Relaxed structures from a DFT study of these cases:
- (1,3-cyclohexadiene)(p-cymene)ruthenium adsorbed on a full inhibitor layer of (dimethylamino)trimethylsilane (bound by SiMe3(NMe2) + H* → SiC3H9* + C2H7N; 2.8 per nm²) on amorphous SiO2 with 4.1 OH per nm²
- the reaction O-H* + Ru(cymene)(chd) → O-Ru(cymene)(chd·H)* (Ru(cymene)(chd) = (1,3-cyclohexadiene)(p-cymene)ruthenium) at a full inhibitor layer of (dimethylamino)trimethylsilane (bound by SiMe3(NMe2) + H* → SiC3H9* + C2H7N; 2.8 per nm²) on amorphous SiO2 with 4.1 OH per nm²
- the reaction O-H* + Ru(cymene)(chd) → O-Ru(chd)(cymene·H)* (Ru(cymene)(chd) = (1,3-cyclohexadiene)(p-cymene)ruthenium) at a full inhibitor layer of (dimethylamino)trimethylsilane (bound by SiMe3(NMe2) + H* → SiC3H9* + C2H7N; 2.8 per nm²) on amorphous SiO2 with 4.1 OH per nm²
- (1,3-cyclohexadiene)(p-cymene)ruthenium adsorbed on a full inhibitor layer of (dimethylamino)trimethylsilane (bound by SiMe3(NMe2) + H* → SiC3H9* + C2H7N; 2.8 per nm²), less one molecule per cell, on amorphous SiO2 with 4.1 OH per nm²
- the reaction O-H* + Ru(cymene)(chd) → O-Ru(cymene)(chd·H)* (Ru(cymene)(chd) = (1,3-cyclohexadiene)(p-cymene)ruthenium) at a full inhibitor layer of (dimethylamino)trimethylsilane (bound by SiMe3(NMe2) + H* → SiC3H9* + C2H7N; 2.8 per nm²), less one molecule per cell, on amorphous SiO2 with 4.1 OH per nm²
- the reaction O-H* + Ru(cymene)(chd) → O-Ru(chd)(cymene·H)* (Ru(cymene)(chd) = (1,3-cyclohexadiene)(p-cymene)ruthenium) at a full inhibitor layer of (dimethylamino)trimethylsilane (bound by SiMe3(NMe2) + H* → SiC3H9* + C2H7N; 2.8 per nm²), less one molecule per cell, on amorphous SiO2 with 4.1 OH per nm²

They can include metastable forms and reference structures, such as a clean host or a free molecule. Learned potentials proposed many of the starting structures, and made any amorphous part.

A slab (C28H66O60RuSi33), relaxed in r2SCAN+rVV10 with the first 34 atoms held:
188
Lattice="12.0481 0 0 -0.1842 12.0409 0 0 0 32.5" pbc="T T F"
H 6.495 8.504 6
H 1.397 2.37 6.221
H 5.891 4.253 6.189
H 11.44 11.547 6.236
O 0.269 11.591 6.618
O 0.771 2.226 6.933
O 8.161 3.645 7.092
H 10.633 4.226 7.212
Si 6.606 3.958 7.436
Si 6.571 8.685 7.449
Si 0.771 0.764 7.654
O 7.192 10.182 7.744
H 2.94 4.14 7.884
Si 9.444 3.98 8.027
O 5.941 2.668 8.148
O 7.549 7.546 8.092
O 5.076 8.57 8.086
O 2.237 0.405 8.21
O 6.488 5.182 8.481
O 9.145 0.083 8.704
O 11.695 0.874 8.784
O 9.067 5.368 8.81
O 3.884 10.753 8.875
O 9.703 2.679 8.951
Si 7.654 6.183 8.968
Si 7.948 10.878 9.001
Si 3.326 0.06 9.347
Si 10.2 1.178 9.301
Si 4.285 9.267 9.312
O 8.806 9.659 9.647
O 2.968 8.441 9.835
O 6.863 11.426 10.101
O 5.329 9.28 10.562
O 2.308 11.819 10.685
Si 3.038 4.302 9.32
O 3.082 5.897 9.435
Si 5.357 2.504 9.642
O 4.47 1.157 9.659
O 4.388 3.731 10.004
O 1.809 3.612 10.118
O 7.395 6.389 10.587
Si 2.866 7.013 10.551
O 6.596 2.596 10.672
O 10.358 1.111 10.909
O 1.399 6.743 11.199
Si 9.179 9.48 11.225
O 10.627 10.1 11.513
Si 1.351 3.33 11.647
O 11.784 3.283 11.564
O 4.124 7.037 11.587
O 9.088 3.204 11.664
O 9.038 7.964 11.722
Si 7.107 11.494 11.702
Si 10.486 2.394 11.908
Si 7.656 2.469 11.869
Si 4.98 8.396 11.919
Si 1.943 0.309 12.099
O 7.932 0.883 12.076
Si 7.717 7.064 12.051
O 8.14 10.344 12.108
O 2.001 1.937 12.183
O 0.229 11.938 12.333
O 6.418 7.969 12.502
O 1.815 4.588 12.595
Si 1.196 6.103 12.68
O 5.83 11.269 12.666
Si 11.305 10.751 12.824
O 4.001 9.248 12.889
O 2.625 11.57 13.212
O 7.089 2.986 13.279
O 11.764 5.959 13.325
O 10.663 1.954 13.448
O 8.023 6.18 13.381
O 0.146 9.528 13.405
H 4.258 2.777 13.646
O 1.867 7.273 13.606
H 5.833 5.372 13.873
Si 3.29 10.275 13.915
O 10.24 11.43 13.872
H 4.142 5.607 14.279
Si 1.041 8.519 14.295
Si 5.822 11.438 14.291
Si 10.136 0.875 14.533
O 6.096 0.954 14.607
H 8.026 8.909 14.636
Si 7.194 2.128 14.658
C 3.97 2.825 14.699
H 3 3.333 14.731
C 5.139 5.474 14.709
O 8.617 1.369 14.889
Si 11.502 6.249 14.923
Si 8.465 6.656 14.935
O 8.718 8.271 14.852
O 2.232 9.473 14.858
O 4.415 10.897 14.872
H 3.844 1.81 15.065
O 6.972 10.622 15.077
H 1.86 0.552 15.216
O 9.956 6.034 15.195
H 5.417 6.362 15.27
O -0.013 7.774 15.273
Si 5.162 3.879 15.665
O 6.698 3.166 15.78
O 10.909 0.947 15.939
O 0.338 5.288 15.884
H 11.394 10.088 15.993
H 1.612 2.05 16.093
H 3.22 6.281 16.1
C 1.656 0.966 16.205
O 7.596 6.197 16.191
H 4.818 9.048 16.402
H 6.233 8.001 16.63
H 2.441 7.737 16.706
Si 6.778 10.426 16.744
H 2.511 0.722 16.842
Si 0.067 0.315 16.888
C 2.657 6.692 16.936
H 0.848 10.096 16.93
C 11.882 10.498 16.877
H 8.718 4.016 16.979
C 5.741 8.914 16.968
H 9.106 9.64 16.99
H 10.348 3.452 17.137
H 8.965 11.39 17.158
H 4.78 11.836 17.202
H 6.429 0.775 17.258
Si 1.076 5.778 17.301
H 8.727 1.568 17.386
C 4.647 3.961 17.445
C 8.499 10.436 17.421
C 5.829 11.842 17.503
H 3.725 4.516 17.577
H 11.328 10.129 17.741
H 4.497 2.952 17.839
H 1.79 3.423 17.797
C 9.46 3.568 17.764
H 3.315 6.693 17.808
H 5.431 4.439 18.037
H 10.964 6.842 17.969
H 8.13 7.915 18.029
H 0.248 7.987 18.028
H 5.468 8.801 18.018
H 6.691 2.505 18.124
Ru 7.981 5.376 18.08
C 8.825 2.255 18.225
C -0.03 6.954 18.238
C 1.324 4.248 18.335
H 5.916 6.761 18.258
H 8.505 10.352 18.509
H 5.869 11.73 18.591
C 11.902 0.835 18.664
H 0.36 3.899 18.709
H 11.783 1.907 18.811
H 9.499 1.797 18.948
C 7.479 2.544 18.873
C 9.657 4.531 18.883
H 10.588 5.064 19.015
C 7.88 7.414 18.958
H 10.202 8.723 19.048
H 11.056 0.321 19.124
C 6.615 6.751 19.09
H 0.754 0.527 19.206
H 1.947 4.472 19.206
H 0.052 6.796 19.317
C 7.46 3.896 19.532
H 7.234 1.777 19.619
H 4.399 5.473 19.595
H 3.874 7.934 19.654
C 8.662 4.544 19.901
H 6.588 4.093 20.148
C 8.583 7.813 20.14
C 9.838 8.632 20.067
C 6.055 6.519 20.388
C 4.62 6.056 20.494
H 2.64 6.964 20.469
C 3.688 7.276 20.505
H 9.668 9.64 20.457
H 10.633 8.188 20.669
H 8.757 5.192 20.761
C 8.046 7.502 21.365
H 3.843 7.857 21.417
C 6.794 6.859 21.491
H 5.005 4.311 21.749
H 3.308 4.797 21.661
C 4.334 5.171 21.705
H 8.572 7.806 22.265
H 6.394 6.694 22.485
H 4.434 5.726 22.64

A slab (C25H58O60RuSi32), relaxed in r2SCAN+rVV10 with the first 34 atoms held:
176
Lattice="12.0481 0 0 -0.1842 12.0409 0 0 0 32.5" pbc="T T F"
H 6.495 8.504 6
H 1.397 2.37 6.221
H 5.891 4.253 6.189
H 11.44 11.547 6.236
O 0.269 11.591 6.618
O 0.771 2.226 6.933
O 8.161 3.645 7.092
H 10.633 4.226 7.212
Si 6.606 3.958 7.436
Si 6.571 8.685 7.449
Si 0.771 0.764 7.654
O 7.192 10.182 7.744
H 2.94 4.14 7.884
Si 9.444 3.98 8.027
O 5.941 2.668 8.148
O 7.549 7.546 8.092
O 5.076 8.57 8.086
O 2.237 0.405 8.21
O 6.488 5.182 8.481
O 9.145 0.083 8.704
O 11.695 0.874 8.784
O 9.067 5.368 8.81
O 3.884 10.753 8.875
O 9.703 2.679 8.951
Si 7.654 6.183 8.968
Si 7.948 10.878 9.001
Si 3.326 0.06 9.347
Si 10.2 1.178 9.301
Si 4.285 9.267 9.312
O 8.806 9.659 9.647
O 2.968 8.441 9.835
O 6.863 11.426 10.101
O 5.329 9.28 10.562
O 2.308 11.819 10.685
Si 3.012 4.302 9.331
O 3.025 5.897 9.469
O 4.471 1.162 9.662
Si 5.359 2.516 9.66
O 4.377 3.743 9.989
O 1.799 3.611 10.155
O 7.286 6.452 10.515
Si 2.856 7.025 10.582
O 6.541 2.636 10.772
O 10.342 1.094 10.905
Si 9.219 9.47 11.205
O 1.418 6.788 11.294
O 10.711 9.988 11.464
O 11.742 3.274 11.567
O 4.138 7.045 11.591
O 9.052 3.178 11.747
Si 1.31 3.326 11.677
O 9.01 7.955 11.699
Si 7.122 11.468 11.719
Si 10.459 2.363 11.92
Si 7.668 7.081 11.942
Si 4.972 8.413 11.924
Si 7.611 2.455 11.971
Si 1.997 0.3 12.128
O 7.908 0.871 12.069
O 8.216 10.364 12.087
O 1.976 1.933 12.212
O 0.31 11.836 12.347
O 6.413 7.972 12.529
O 1.721 4.582 12.651
Si 1.196 6.128 12.768
Si 11.407 10.617 12.781
O 5.927 11.205 12.785
O 3.991 9.265 12.885
O 7.979 5.958 13.05
O 0.248 9.386 13.343
O 2.74 11.631 13.255
O 10.702 1.846 13.42
O 11.741 6.126 13.379
O 7.113 2.854 13.46
O 1.963 7.21 13.726
O 10.306 11.261 13.797
Si 3.354 10.302 13.959
Si 1.156 8.499 14.352
Si 5.938 11.309 14.431
Si 10.249 0.697 14.468
Si 8.356 6.186 14.62
H 4.386 3.585 14.747
O 9.706 7.085 14.7
O 6.133 0.832 14.821
O 8.713 1.094 14.838
Si 7.318 1.919 14.789
H 5.358 5.06 14.846
Si 11.234 6.597 14.878
H 6.661 7.607 14.867
O 2.276 9.523 14.896
O 4.517 10.759 14.961
O 7.102 10.472 15.149
H 0.602 3.303 15.156
H 1.824 2.046 15.407
C 4.771 4.349 15.429
O 8.754 4.823 15.385
O 7.126 6.929 15.369
O 0.117 7.836 15.4
H 8.097 4.158 15.685
O 11.135 0.716 15.792
H 3.912 4.882 15.844
C 1.106 2.699 15.913
H 10.58 4.871 16.025
O 11.375 5.424 15.977
O 7.137 2.882 16.075
H 9.896 10.194 16.169
H 1.663 3.385 16.555
H 9.289 8.589 16.564
Si 5.757 3.569 16.798
H 2.069 5.996 16.808
C 9.236 9.642 16.841
Si 7.501 10.28 16.773
H 4.506 1.433 16.94
Si 11.955 1.662 16.883
H 9.977 3.159 17.189
H 8.317 0.596 17.317
H 6.398 8.097 17.272
H 5.243 9.438 17.304
H 6.998 5.579 17.547
H 1.41 12.001 17.469
H 6.595 0.316 17.605
C 4.736 2.254 17.622
C 6.261 9.137 17.567
H 1.179 9.474 17.627
H 11.283 7.934 17.724
C 7.403 11.909 17.672
C 10.657 2.603 17.84
C 2.305 5.794 17.849
H 3.789 2.71 17.923
H 9.634 9.752 17.853
C 0.821 0.508 18.014
C 6.476 4.753 18.033
H 4.067 7.106 18.001
H 0.5 4.746 18.28
H 10.045 1.891 18.401
H 5.207 1.848 18.519
C 3.403 6.416 18.513
H -0.032 11.816 18.473
H 11.089 3.302 18.558
C 11.828 8.155 18.63
C 0.903 9.017 18.571
H 7.187 4.225 18.674
C 1.448 5.042 18.719
H 5.695 5.18 18.666
H 6.348 9.192 18.656
H 3.256 10.288 18.693
H 7.606 11.724 18.732
H 1.314 1.063 18.817
H 10.285 6.086 18.799
H 8.884 8.081 19.236
H 2.286 3.13 19.283
Ru 1.581 7.087 19.362
C 2.027 4.093 19.747
C 1.665 9.3 19.739
C 2.838 10.232 19.699
C 10.305 6.527 19.804
C 11.485 7.476 19.825
C 3.45 6.145 19.922
H 8.141 6.646 19.949
C 9.004 7.313 20.002
H 2.542 11.243 19.992
H 4.154 4.124 20.223
C 3.253 4.724 20.419
H 3.624 9.901 20.379
H 1.261 3.862 20.493
H 4.161 6.736 20.498
H 9.604 4.672 20.649
H 11.362 4.877 20.735
C 10.406 5.393 20.817
C 1.314 8.617 20.929
C 0.215 7.717 20.991
H 8.999 7.803 20.979
H 3.13 4.737 21.505
H 10.301 5.762 21.84
H 1.934 8.749 21.808
H -0.003 7.202 21.917

A slab (C25H58O60RuSi32), relaxed in r2SCAN+rVV10 with the first 34 atoms held:
176
Lattice="12.0481 0 0 -0.1842 12.0409 0 0 0 32.5" pbc="T T F"
H 6.495 8.504 6
H 1.397 2.37 6.221
H 5.891 4.253 6.189
H 11.44 11.547 6.236
O 0.269 11.591 6.618
O 0.771 2.226 6.933
O 8.161 3.645 7.092
H 10.633 4.226 7.212
Si 6.606 3.958 7.436
Si 6.571 8.685 7.449
Si 0.771 0.764 7.654
O 7.192 10.182 7.744
H 2.94 4.14 7.884
Si 9.444 3.98 8.027
O 5.941 2.668 8.148
O 7.549 7.546 8.092
O 5.076 8.57 8.086
O 2.237 0.405 8.21
O 6.488 5.182 8.481
O 9.145 0.083 8.704
O 11.695 0.874 8.784
O 9.067 5.368 8.81
O 3.884 10.753 8.875
O 9.703 2.679 8.951
Si 7.654 6.183 8.968
Si 7.948 10.878 9.001
Si 3.326 0.06 9.347
Si 10.2 1.178 9.301
Si 4.285 9.267 9.312
O 8.806 9.659 9.647
O 2.968 8.441 9.835
O 6.863 11.426 10.101
O 5.329 9.28 10.562
O 2.308 11.819 10.685
Si 3.007 4.301 9.331
O 3.008 5.896 9.478
O 4.471 1.163 9.662
Si 5.358 2.518 9.661
O 4.374 3.745 9.987
O 1.794 3.601 10.15
O 7.279 6.458 10.511
Si 2.849 7.028 10.588
O 6.536 2.642 10.78
O 10.341 1.094 10.904
Si 9.22 9.471 11.205
O 1.414 6.801 11.31
O 10.711 9.991 11.466
O 11.742 3.272 11.576
O 4.136 7.045 11.592
Si 1.312 3.325 11.675
O 9.006 7.955 11.698
Si 7.123 11.468 11.719
O 9.05 3.177 11.754
Si 10.457 2.36 11.92
Si 7.661 7.084 11.937
Si 4.969 8.414 11.923
Si 7.608 2.455 11.978
Si 2.005 0.301 12.13
O 7.907 0.872 12.065
O 8.222 10.369 12.088
O 1.983 1.934 12.211
O 0.316 11.84 12.348
O 6.411 7.979 12.529
O 1.731 4.584 12.64
Si 1.198 6.125 12.78
Si 11.421 10.613 12.779
O 5.933 11.204 12.792
O 3.987 9.267 12.881
O 7.956 5.95 13.038
O 0.275 9.381 13.316
O 2.75 11.636 13.26
O 10.701 1.83 13.414
O 11.746 6.11 13.399
O 7.114 2.841 13.475
O 1.966 7.202 13.744
O 10.336 11.246 13.821
Si 3.361 10.303 13.962
Si 1.162 8.5 14.349
Si 5.955 11.294 14.439
Si 10.264 0.687 14.474
Si 8.333 6.188 14.606
O 9.682 7.09 14.657
O 6.146 0.814 14.843
O 8.721 1.069 14.827
Si 7.332 1.901 14.799
H 0.345 3.338 14.795
H 6.62 7.582 14.838
Si 11.209 6.618 14.876
O 2.278 9.528 14.897
H 4.298 3.437 14.989
O 4.532 10.741 14.964
H 1.7 2.244 15.103
H 5.21 4.952 15.088
O 7.129 10.457 15.139
O 8.735 4.832 15.378
O 7.097 6.923 15.355
O 0.094 7.862 15.383
C 0.951 2.884 15.58
C 4.687 4.194 15.677
H 8.079 4.169 15.683
O 11.148 0.753 15.805
H 9.824 9.646 15.816
O 11.324 5.489 16.021
O 7.171 2.857 16.094
H 1.472 3.692 16.096
H 10.535 4.928 16.073
H 3.836 4.682 16.158
Si 11.958 1.87 16.738
C 9.283 9.435 16.739
Si 7.607 10.233 16.738
Si 5.816 3.437 16.943
H 9.226 8.352 16.852
H 9.827 3.123 17.039
H 1.568 5.976 17.049
H 4.75 1.205 17.135
H 3.719 7.303 17.064
H 6.245 8.201 17.204
H 8.785 0.408 17.305
H 1.786 0.402 17.396
H 7.032 0.439 17.517
H 6.911 5.549 17.628
C 6.319 9.211 17.609
H 5.331 9.676 17.561
H 9.875 9.835 17.566
H 1.389 9.943 17.564
C 7.739 11.865 17.628
C 10.665 2.834 17.679
H 11.691 8.199 17.696
C 4.988 2.021 17.822
C 0.985 0.927 17.922
C 2.193 5.932 17.937
C 3.381 6.735 17.926
H 2.59 3.813 18.043
H 11.078 3.74 18.129
C 6.54 4.657 18.138
H 4.049 2.371 18.258
H 0.414 0.188 18.489
H 10.251 2.217 18.481
C 1.169 9.479 18.519
H 1.452 1.612 18.635
H 5.597 1.626 18.637
C 0.164 8.49 18.598
H 3.451 10.881 18.556
H 7.37 4.199 18.685
C 2.16 4.607 18.669
H 6.592 9.123 18.665
H 7.86 11.654 18.695
H 1.115 4.324 18.826
H 10.753 6.369 18.828
H 5.791 4.983 18.863
C 4.009 6.861 19.2
Ru 2.017 7.575 19.326
H 4.854 7.522 19.353
H 9.271 8.301 19.386
C 3.074 10.793 19.576
C 1.969 9.783 19.652
C 10.786 6.799 19.837
C 11.906 7.815 19.821
H 2.721 11.781 19.883
H 3.767 4.035 20.029
C 2.898 4.71 20.008
H 8.619 6.787 20.028
C 9.447 7.496 20.102
C 3.342 6.141 20.247
H 3.904 10.513 20.227
H 10.248 4.89 20.692
H -0.055 5.213 20.693
H 2.253 4.39 20.831
C 11.008 5.663 20.828
C 1.674 9.114 20.872
C 0.624 8.156 20.955
H 9.437 7.929 21.106
H 3.68 6.351 21.261
H 2.291 9.303 21.743
H 10.932 6.013 21.861
H 0.47 7.631 21.889

A slab (C25H58O60RuSi32), relaxed in r2SCAN+rVV10 with the first 34 atoms held:
176
Lattice="12.0481 0 0 -0.1842 12.0409 0 0 0 32.5" pbc="T T F"
H 6.495 8.504 6
H 1.397 2.37 6.221
H 5.891 4.253 6.189
H 11.44 11.547 6.236
O 0.269 11.591 6.618
O 0.771 2.226 6.933
O 8.161 3.645 7.092
H 10.633 4.226 7.212
Si 6.606 3.958 7.436
Si 6.571 8.685 7.449
Si 0.771 0.764 7.654
O 7.192 10.182 7.744
H 2.94 4.14 7.884
Si 9.444 3.98 8.027
O 5.941 2.668 8.148
O 7.549 7.546 8.092
O 5.076 8.57 8.086
O 2.237 0.405 8.21
O 6.488 5.182 8.481
O 9.145 0.083 8.704
O 11.695 0.874 8.784
O 9.067 5.368 8.81
O 3.884 10.753 8.875
O 9.703 2.679 8.951
Si 7.654 6.183 8.968
Si 7.948 10.878 9.001
Si 3.326 0.06 9.347
Si 10.2 1.178 9.301
Si 4.285 9.267 9.312
O 8.806 9.659 9.647
O 2.968 8.441 9.835
O 6.863 11.426 10.101
O 5.329 9.28 10.562
O 2.308 11.819 10.685
Si 3.012 4.302 9.331
O 3.027 5.897 9.468
O 4.472 1.162 9.662
Si 5.359 2.516 9.659
O 4.377 3.743 9.989
O 1.799 3.612 10.156
O 7.285 6.453 10.515
Si 2.856 7.024 10.581
O 6.541 2.637 10.771
O 10.341 1.094 10.905
Si 9.218 9.471 11.205
O 1.418 6.788 11.292
O 10.71 9.989 11.464
O 11.742 3.273 11.566
O 4.138 7.045 11.591
O 9.052 3.179 11.748
Si 1.309 3.326 11.677
O 9.008 7.956 11.699
Si 7.122 11.469 11.718
Si 10.459 2.362 11.92
Si 7.667 7.08 11.941
Si 4.971 8.413 11.924
Si 7.611 2.456 11.97
Si 1.996 0.3 12.128
O 7.908 0.873 12.067
O 8.216 10.366 12.087
O 1.975 1.933 12.212
O 0.309 11.837 12.345
O 6.412 7.97 12.53
O 1.719 4.582 12.652
Si 1.194 6.128 12.765
Si 11.406 10.618 12.781
O 5.926 11.208 12.784
O 3.991 9.265 12.885
O 7.979 5.955 13.047
O 0.249 9.386 13.341
O 2.738 11.63 13.255
O 10.703 1.846 13.421
O 11.737 6.131 13.372
O 7.109 2.855 13.46
O 1.961 7.21 13.725
O 10.309 11.261 13.8
Si 3.353 10.301 13.959
Si 1.154 8.498 14.351
Si 5.937 11.311 14.43
Si 10.247 0.698 14.469
Si 8.354 6.179 14.617
O 9.702 7.081 14.697
O 6.129 0.834 14.821
O 8.709 1.092 14.832
Si 7.316 1.919 14.787
H 4.37 3.554 14.77
H 6.64 7.576 14.846
H 5.339 5.033 14.85
Si 11.232 6.597 14.872
O 2.276 9.522 14.896
O 4.515 10.759 14.96
O 7.103 10.477 15.145
H 0.626 3.307 15.184
H 1.819 2.018 15.414
C 4.758 4.324 15.444
O 8.756 4.817 15.38
O 7.12 6.919 15.363
O 0.113 7.837 15.397
H 8.1 4.153 15.684
O 11.125 0.721 15.798
C 1.118 2.681 15.931
H 3.901 4.858 15.861
H 10.585 4.865 16.013
O 11.378 5.42 15.966
O 7.139 2.88 16.076
H 9.892 10.134 16.143
H 1.693 3.344 16.581
H 9.261 8.549 16.58
Si 5.761 3.559 16.808
H 2.096 6.021 16.803
C 9.229 9.608 16.833
Si 7.505 10.276 16.767
Si 11.949 1.657 16.893
H 4.524 1.415 16.969
H 9.992 3.184 17.195
H 6.322 8.125 17.207
H 8.382 0.57 17.317
H 5.235 9.514 17.367
H 6.959 5.602 17.541
H 1.384 11.981 17.491
H 6.65 0.344 17.587
C 4.762 2.237 17.648
C 6.248 9.153 17.562
H 1.17 9.464 17.617
H 11.28 7.917 17.726
C 7.442 11.906 17.666
C 10.66 2.614 17.846
C 2.316 5.806 17.844
H 9.636 9.735 17.839
C 0.794 0.492 18.03
H 3.818 2.686 17.968
C 6.478 4.754 18.033
H 4.084 7.104 18.036
H 0.499 4.763 18.237
H 10.034 1.911 18.403
H 5.253 1.833 18.535
C 3.409 6.412 18.531
H -0.07 11.806 18.48
H 11.101 3.303 18.568
H 7.224 4.243 18.648
C 11.825 8.145 18.63
C 0.898 9.011 18.564
H 6.391 9.142 18.647
C 1.441 5.051 18.694
H 5.702 5.148 18.693
H 3.237 10.3 18.668
H 7.628 11.717 18.728
H 1.283 1.041 18.839
H 10.276 6.084 18.814
H 2.269 3.13 19.24
H 8.882 8.083 19.265
Ru 1.58 7.085 19.36
C 2.003 4.085 19.717
C 1.663 9.301 19.728
C 2.833 10.236 19.679
C 10.305 6.526 19.818
C 11.486 7.473 19.83
C 3.433 6.127 19.938
H 8.142 6.645 19.975
C 9.006 7.312 20.026
H 2.539 11.245 19.982
H 4.12 4.1 20.239
H 3.628 9.903 20.347
H 1.225 3.84 20.446
C 3.218 4.704 20.42
H 4.141 6.706 20.529
H 9.611 4.668 20.667
H 11.37 4.877 20.742
C 10.412 5.391 20.83
C 1.319 8.621 20.921
C 0.219 7.719 20.991
H 9.006 7.797 21.005
H 3.071 4.71 21.503
H 1.942 8.757 21.797
H 10.315 5.759 21.854
H 0.005 7.209 21.92

A slab (C9H36O60Si32), relaxed in r2SCAN+rVV10 with the first 34 atoms held:
137
Lattice="12.0481 0 0 -0.1842 12.0409 0 0 0 27.5" pbc="T T F"
H 6.495 8.504 6
H 1.397 2.37 6.221
H 5.891 4.253 6.189
H 11.44 11.547 6.235
O 0.269 11.591 6.618
O 0.771 2.226 6.933
O 8.161 3.645 7.092
H 10.633 4.226 7.212
Si 6.606 3.958 7.436
Si 6.571 8.685 7.449
Si 0.771 0.764 7.654
O 7.192 10.182 7.743
H 2.94 4.14 7.884
Si 9.444 3.98 8.027
O 5.941 2.668 8.148
O 7.549 7.546 8.092
O 5.076 8.57 8.086
O 2.237 0.405 8.21
O 6.488 5.182 8.481
O 9.145 0.083 8.704
O 11.695 0.874 8.784
O 9.067 5.368 8.81
O 3.884 10.753 8.875
O 9.703 2.679 8.951
Si 7.654 6.183 8.968
Si 7.948 10.878 9
Si 3.326 0.06 9.347
Si 10.2 1.178 9.301
Si 4.285 9.267 9.312
O 8.806 9.659 9.647
O 2.968 8.441 9.835
O 6.863 11.426 10.101
O 5.329 9.28 10.562
O 2.308 11.819 10.685
Si 3.013 4.302 9.33
O 3.029 5.897 9.465
O 4.471 1.162 9.662
Si 5.358 2.515 9.658
O 4.377 3.743 9.991
O 1.8 3.61 10.153
O 7.288 6.451 10.516
Si 2.856 7.023 10.578
O 6.541 2.631 10.767
O 10.341 1.095 10.906
Si 9.219 9.472 11.206
O 1.414 6.786 11.282
O 10.705 9.999 11.475
O 11.742 3.274 11.565
O 4.138 7.042 11.589
O 9.048 3.181 11.742
Si 1.31 3.327 11.675
O 9.011 7.955 11.7
Si 7.122 11.468 11.718
Si 10.457 2.367 11.917
Si 7.67 7.079 11.942
Si 4.972 8.41 11.922
Si 7.609 2.456 11.967
Si 1.997 0.298 12.13
O 7.906 0.872 12.077
O 8.213 10.362 12.087
O 1.974 1.932 12.212
O 0.311 11.835 12.364
O 6.413 7.968 12.528
O 1.719 4.586 12.647
Si 1.188 6.132 12.758
Si 11.391 10.627 12.799
O 5.926 11.201 12.782
O 3.992 9.261 12.881
O 7.981 5.954 13.05
O 2.747 11.631 13.255
O 10.692 1.86 13.422
O 11.735 6.13 13.368
O 0.213 9.392 13.378
O 7.101 2.867 13.45
O 1.952 7.222 13.71
O 10.286 11.284 13.805
Si 3.356 10.296 13.957
Si 1.143 8.497 14.361
Si 5.941 11.311 14.426
Si 10.23 0.72 14.475
H 4.308 3.46 14.559
Si 8.348 6.174 14.624
H 5.249 4.952 14.673
O 9.706 7.057 14.712
O 6.12 0.838 14.802
Si 7.292 1.939 14.784
H 6.654 7.597 14.847
O 8.701 1.14 14.857
Si 11.239 6.576 14.88
O 2.272 9.523 14.888
H 0.623 3.221 15.005
O 4.525 10.747 14.957
C 4.642 4.245 15.243
O 7.124 10.507 15.152
H 1.898 2.028 15.306
O 8.721 4.809 15.398
O 7.112 6.923 15.36
O 0.122 7.81 15.412
H 3.751 4.777 15.588
H 8.042 4.175 15.713
O 11.116 0.743 15.801
C 1.156 2.674 15.785
O 11.39 5.375 15.945
H 10.586 4.842 16.024
O 7.043 2.905 16.063
H 1.689 3.416 16.384
H 9.273 8.602 16.396
H 9.958 10.226 16.4
Si 5.589 3.536 16.679
H 4.401 1.357 16.835
Si -0.018 1.674 16.824
Si 7.517 10.301 16.778
C 9.217 9.578 16.873
H 10.04 3.109 17.177
H 6.224 8.205 17.168
H 8.474 0.57 17.349
H 1.399 11.908 17.346
H 6.663 5.634 17.437
H 5.224 9.644 17.422
C 4.613 2.189 17.51
H 6.725 0.416 17.563
C 6.221 9.22 17.565
C 7.495 11.938 17.672
H 3.654 2.603 17.834
C 10.844 2.724 17.811
C 0.901 0.494 17.926
C 6.114 4.819 17.91
H 9.503 9.46 17.923
H 11.338 3.577 18.28
H 5.117 1.8 18.396
H 5.239 5.253 18.401
H 0.024 11.876 18.455
H 10.369 2.13 18.596
H 6.403 9.157 18.641
H 1.494 1.025 18.674
H 6.745 4.376 18.684
H 7.636 11.742 18.74
